Relaxed surfaces of MgCd3Pd12 (Im-3m)

Miller indices refer to the conventional cell with roughly a = 8.0 Å. A slab's termination, or an adsorbate's site, needn't be the most stable one. Unless it was free, the lattice is the bulk crystal's, which may come from another functional.

A (111) slab (12 Cd, 4 Mg and 48 Pd atoms), relaxed in RPBE:
64
Lattice="11.4749 0 0 5.7375 9.9376 0 0 0 21.4347" pbc="T T F"
Cd 11.475 3.312 7.087
Cd 8.606 8.282 7.087
Cd 14.344 8.282 7.087
Pd 1.431 0.826 7.24
Pd 4.316 0.837 7.24
Pd 7.159 0.837 7.24
Pd 10.044 0.826 7.24
Pd 2.883 3.319 7.24
Pd 8.592 3.319 7.24
Pd 4.304 5.781 7.24
Pd 7.171 5.781 7.24
Pd 5.737 8.285 7.24
Mg 5.737 3.313 7.28
Pd 10.049 5.802 7.269
Pd 12.901 5.802 7.269
Pd 11.475 8.272 7.269
Cd 2.867 1.655 9.55
Pd 5.737 1.67 9.545
Cd 8.608 1.655 9.55
Pd 4.315 4.134 9.545
Pd 7.16 4.134 9.545
Pd 10.065 4.146 9.543
Pd 12.885 4.146 9.543
Cd 5.737 6.627 9.55
Pd 8.623 6.644 9.543
Pd 14.327 6.644 9.543
Pd 10.033 9.086 9.543
Pd 12.917 9.086 9.543
Pd 11.475 1.664 9.56
Mg 11.475 6.625 9.559
Pd 7.178 9.106 9.56
Pd 15.772 9.106 9.56
Mg 0 0 11.876
Pd 4.315 2.491 11.89
Pd 7.16 2.491 11.89
Pd 10.065 2.48 11.892
Pd 12.885 2.48 11.892
Pd 5.737 4.955 11.89
Cd 8.608 4.97 11.885
Pd 11.475 4.961 11.875
Cd 14.342 4.97 11.885
Pd 7.18 7.477 11.892
Pd 10.034 7.457 11.875
Pd 12.916 7.457 11.875
Pd 15.77 7.477 11.892
Pd 8.59 9.919 11.892
Cd 11.475 9.935 11.885
Pd 14.36 9.919 11.892
Pd 1.426 0.824 14.166
Pd 4.304 0.844 14.195
Pd 7.171 0.844 14.195
Pd 10.049 0.824 14.166
Pd 2.883 3.306 14.195
Mg 5.737 3.313 14.154
Pd 8.592 3.306 14.195
Pd 4.316 5.788 14.195
Pd 7.159 5.788 14.195
Pd 10.044 5.799 14.195
Pd 12.906 5.799 14.195
Pd 5.737 8.291 14.166
Pd 11.475 8.278 14.195
Cd 11.475 3.313 14.348
Cd 8.607 8.281 14.348
Cd 14.343 8.281 14.348

A (111) slab with H added as an adsorbate (12 Cd, 1 H, 4 Mg and 48 Pd atoms), relaxed in RPBE with the first 32 atoms held:
65
Lattice="11.4749 0 0 5.7375 9.9376 0 0 0 21.4347" pbc="T T F"
Cd 11.475 3.312 5.837
Cd 8.606 8.282 5.837
Cd 14.344 8.282 5.837
Pd 1.431 0.826 5.99
Pd 4.316 0.837 5.99
Pd 7.159 0.837 5.99
Pd 10.044 0.826 5.99
Pd 2.883 3.319 5.99
Mg 5.737 3.313 6.03
Pd 8.592 3.319 5.99
Pd 4.304 5.781 5.99
Pd 7.171 5.781 5.99
Pd 10.049 5.802 6.019
Pd 12.901 5.802 6.019
Pd 5.737 8.285 5.99
Pd 11.475 8.272 6.019
Cd 2.867 1.655 8.3
Pd 5.737 1.67 8.295
Cd 8.608 1.655 8.3
Pd 11.475 1.664 8.31
Pd 4.315 4.134 8.295
Pd 7.16 4.134 8.295
Pd 10.065 4.146 8.293
Pd 12.885 4.146 8.293
Cd 5.737 6.627 8.3
Pd 8.623 6.644 8.293
Mg 11.475 6.625 8.309
Pd 14.327 6.644 8.293
Pd 7.178 9.106 8.31
Pd 10.033 9.086 8.293
Pd 12.917 9.086 8.293
Pd 15.772 9.106 8.31
Mg 0 0 10.616
Cd 5.737 0 10.625
Pd 4.313 2.49 10.628
Pd 7.162 2.49 10.628
Pd 10.066 2.481 10.636
Pd 12.884 2.481 10.636
Cd 2.868 4.969 10.625
Pd 5.737 4.957 10.628
Cd 8.607 4.969 10.625
Pd 11.475 4.966 10.629
Pd 7.182 7.477 10.636
Pd 10.038 7.454 10.629
Pd 12.912 7.454 10.629
Pd 15.768 7.477 10.636
Pd 8.59 9.917 10.636
Pd 14.36 9.917 10.636
Pd 1.429 0.825 12.922
Pd 4.305 0.849 12.94
Pd 7.17 0.849 12.94
Pd 10.046 0.825 12.922
Pd 2.888 3.303 12.94
Mg 5.737 3.313 12.88
Pd 8.587 3.303 12.94
Pd 4.32 5.785 12.94
Pd 7.155 5.785 12.94
Pd 5.737 8.287 12.922
Pd 10.007 5.778 12.989
Pd 12.943 5.778 12.989
Pd 11.475 8.32 12.989
Cd 11.475 3.306 13.083
Cd 8.6 8.285 13.083
Cd 14.35 8.285 13.083
H 11.475 6.625 13.591

A (111) slab with H added as an adsorbate (12 Cd, 1 H, 4 Mg and 48 Pd atoms), relaxed in RPBE with the first 32 atoms held:
65
Lattice="11.4749 0 0 5.7375 9.9376 0 0 0 21.4347" pbc="T T F"
Cd 11.475 3.312 5.837
Cd 8.606 8.282 5.837
Cd 14.344 8.282 5.837
Pd 1.431 0.826 5.99
Pd 4.316 0.837 5.99
Pd 7.159 0.837 5.99
Pd 10.044 0.826 5.99
Pd 2.883 3.319 5.99
Mg 5.737 3.313 6.03
Pd 8.592 3.319 5.99
Pd 4.304 5.781 5.99
Pd 7.171 5.781 5.99
Pd 10.049 5.802 6.019
Pd 12.901 5.802 6.019
Pd 5.737 8.285 5.99
Pd 11.475 8.272 6.019
Cd 2.867 1.655 8.3
Pd 5.737 1.67 8.295
Cd 8.608 1.655 8.3
Pd 11.475 1.664 8.31
Pd 4.315 4.134 8.295
Pd 7.16 4.134 8.295
Pd 10.065 4.146 8.293
Pd 12.885 4.146 8.293
Cd 5.737 6.627 8.3
Pd 8.623 6.644 8.293
Mg 11.475 6.625 8.309
Pd 14.327 6.644 8.293
Pd 7.178 9.106 8.31
Pd 10.033 9.086 8.293
Pd 12.917 9.086 8.293
Pd 15.772 9.106 8.31
Pd 4.313 2.49 10.625
Pd 7.162 2.49 10.625
Pd 10.063 2.479 10.633
Pd 12.887 2.479 10.633
Pd 5.737 4.957 10.625
Cd 8.608 4.97 10.623
Pd 11.475 4.959 10.615
Cd 14.342 4.97 10.623
Pd 7.178 7.475 10.633
Pd 10.032 7.458 10.615
Pd 12.918 7.458 10.615
Pd 15.772 7.475 10.633
Pd 8.59 9.921 10.633
Cd 11.475 9.935 10.623
Pd 14.36 9.921 10.633
Mg 0 0 10.652
Pd 4.306 0.846 12.929
Pd 7.169 0.846 12.929
Pd 2.886 3.306 12.929
Mg 5.737 3.313 12.872
Pd 8.589 3.306 12.929
Pd 4.317 5.785 12.929
Pd 7.158 5.785 12.929
Pd 10.041 5.797 12.936
Pd 12.909 5.797 12.936
Pd 11.475 8.281 12.936
Pd 1.464 0.845 12.967
Pd 10.011 0.845 12.967
Pd 5.737 8.248 12.967
Cd 11.475 3.316 13.076
Cd 8.609 8.28 13.076
Cd 14.341 8.28 13.076
H 0 0 13.591

A (111) slab with O added as an adsorbate (12 Cd, 4 Mg, 1 O and 48 Pd atoms), relaxed in RPBE with the first 32 atoms held:
65
Lattice="11.4749 0 0 5.7375 9.9376 0 0 0 21.4347" pbc="T T F"
Cd 11.475 3.312 5.837
Cd 8.606 8.282 5.837
Cd 14.344 8.282 5.837
Pd 1.431 0.826 5.99
Pd 4.316 0.837 5.99
Pd 7.159 0.837 5.99
Pd 10.044 0.826 5.99
Pd 2.883 3.319 5.99
Mg 5.737 3.313 6.03
Pd 8.592 3.319 5.99
Pd 4.304 5.781 5.99
Pd 7.171 5.781 5.99
Pd 10.049 5.802 6.019
Pd 12.901 5.802 6.019
Pd 5.737 8.285 5.99
Pd 11.475 8.272 6.019
Cd 2.867 1.655 8.3
Pd 5.737 1.67 8.295
Cd 8.608 1.655 8.3
Pd 11.475 1.664 8.31
Pd 4.315 4.134 8.295
Pd 7.16 4.134 8.295
Pd 10.065 4.146 8.293
Pd 12.885 4.146 8.293
Cd 5.737 6.627 8.3
Pd 8.623 6.644 8.293
Mg 11.475 6.625 8.309
Pd 14.327 6.644 8.293
Pd 7.178 9.106 8.31
Pd 10.033 9.086 8.293
Pd 12.917 9.086 8.293
Pd 15.772 9.106 8.31
Pd 4.318 2.487 10.643
Pd 7.16 2.491 10.635
Pd 10.075 2.475 10.624
Cd 2.878 4.964 10.642
Pd 5.743 4.955 10.643
Cd 8.618 4.966 10.614
Pd 11.485 4.958 10.611
Pd 12.923 7.45 10.611
Pd 7.177 7.474 10.625
Pd 10.036 7.456 10.611
Mg 5.739 9.936 10.602
Pd 8.591 9.922 10.625
Cd 11.483 9.929 10.614
Pd 14.369 9.912 10.624
Pd 12.891 2.487 10.65
Pd 15.767 7.468 10.65
Pd 1.421 0.802 12.889
Pd 4.316 0.776 12.915
Pd 7.197 0.816 12.921
Pd 10.054 0.82 12.901
Pd 8.629 3.297 12.921
Pd 7.224 5.812 12.915
Pd 10.068 5.793 12.923
Pd 12.911 5.796 12.933
Pd 5.753 8.306 12.889
Pd 11.492 8.26 12.923
Pd 2.847 3.219 12.981
Mg 5.827 3.261 12.973
Pd 4.373 5.863 12.981
Cd 11.482 3.304 13.073
Cd 8.619 8.274 13.082
Cd 14.355 8.28 13.073
O 4.359 4.109 13.999

A (111) slab with O added as an adsorbate (12 Cd, 4 Mg, 1 O and 48 Pd atoms), relaxed in RPBE with the first 32 atoms held:
65
Lattice="11.4749 0 0 5.7375 9.9376 0 0 0 21.4347" pbc="T T F"
Cd 11.475 3.312 5.837
Cd 8.606 8.282 5.837
Cd 14.344 8.282 5.837
Pd 1.431 0.826 5.99
Pd 4.316 0.837 5.99
Pd 7.159 0.837 5.99
Pd 10.044 0.826 5.99
Pd 2.883 3.319 5.99
Mg 5.737 3.313 6.03
Pd 8.592 3.319 5.99
Pd 4.304 5.781 5.99
Pd 7.171 5.781 5.99
Pd 10.049 5.802 6.019
Pd 12.901 5.802 6.019
Pd 5.737 8.285 5.99
Pd 11.475 8.272 6.019
Cd 2.867 1.655 8.3
Pd 5.737 1.67 8.295
Cd 8.608 1.655 8.3
Pd 11.475 1.664 8.31
Pd 4.315 4.134 8.295
Pd 7.16 4.134 8.295
Pd 10.065 4.146 8.293
Pd 12.885 4.146 8.293
Cd 5.737 6.627 8.3
Pd 8.623 6.644 8.293
Mg 11.475 6.625 8.309
Pd 14.327 6.644 8.293
Pd 7.178 9.106 8.31
Pd 10.033 9.086 8.293
Pd 12.917 9.086 8.293
Pd 15.772 9.106 8.31
Mg -0.002 -0.001 10.602
Pd 4.306 2.486 10.631
Pd 7.154 2.491 10.634
Pd 10.07 2.474 10.628
Pd 5.734 4.95 10.634
Cd 8.608 4.97 10.619
Pd 11.471 4.956 10.609
Cd 14.338 4.968 10.625
Pd 7.177 7.484 10.628
Pd 10.028 7.456 10.609
Pd 12.918 7.458 10.607
Pd 15.77 7.478 10.618
Cd 11.472 9.933 10.625
Pd 14.361 9.918 10.618
Pd 12.897 2.491 10.654
Pd 8.605 9.924 10.654
Pd 1.379 0.796 12.883
Pd 7.206 0.806 12.91
Pd 10.038 0.817 12.895
Pd 8.615 3.302 12.921
Pd 4.301 5.838 12.91
Pd 7.167 5.81 12.921
Pd 10.038 5.796 12.929
Pd 12.891 5.795 12.92
Pd 5.726 8.285 12.895
Pd 11.464 8.267 12.92
Pd 4.296 0.789 13.003
Pd 2.831 3.326 13.003
Mg 5.821 3.361 12.967
Cd 11.464 3.313 13.078
Cd 8.601 8.272 13.078
Cd 14.327 8.271 13.086
O 4.393 2.536 14.051
